Relaxed crystal structures

PbTiF6 (F-43m), relaxed in r2SCAN:
{"group": "F-43m", "cell": {"a": 7.861}, "sites": [["Ti", "4a", 0, 0, 0], ["Pb", "4c", 0.25, 0.25, 0.25], ["F", "24f", 0.237, 0, 0]]}

BaThF6 (P-6m2), relaxed in r2SCAN:
{"group": "P-6m2", "cell": {"a": 4.233, "c": 7.75}, "sites": [["Th", "1c", "1/3", "2/3", 0], ["Ba", "1f", "2/3", "1/3", 0.5], ["F", "1a", 0, 0, 0], ["F", "1b", 0, 0, 0.5], ["F", "2h", "1/3", "2/3", 0.2839], ["F", "2i", "2/3", "1/3", 0.1474]]}

BaThF6 (Pm-3), relaxed in r2SCAN:
{"group": "Pm-3", "cell": {"a": 4.687}, "sites": [["Th", "1a", 0, 0, 0], ["Ba", "1b", 0.5, 0.5, 0.5], ["F", "6f", 0.2372, 0, 0.5]]}

LaAcF6 (Pm-3), relaxed in r2SCAN:
{"group": "Pm-3", "cell": {"a": 4.706}, "sites": [["La", "1a", 0, 0, 0], ["Ac", "1b", 0.5, 0.5, 0.5], ["F", "6f", 0.2466, 0, 0.5]]}

YAcF6 (Pm-3), relaxed in r2SCAN:
{"group": "Pm-3", "cell": {"a": 4.607}, "sites": [["Y", "1a", 0, 0, 0], ["Ac", "1b", 0.5, 0.5, 0.5], ["F", "6f", 0.2419, 0, 0.5]]}

LaAcF6 (Fm-3m), relaxed in r2SCAN:
{"group": "Fm-3m", "cell": {"a": 7.451}, "sites": [["La", "4a", 0, 0, 0], ["Ac", "4b", 0.5, 0.5, 0.5], ["F", "24d", 0, 0.25, 0.25]]}

AcBiF6 (Pm-3), relaxed in r2SCAN:
{"group": "Pm-3", "cell": {"a": 4.668}, "sites": [["Bi", "1a", 0, 0, 0], ["Ac", "1b", 0.5, 0.5, 0.5], ["F", "6f", 0.245, 0, 0.5]]}
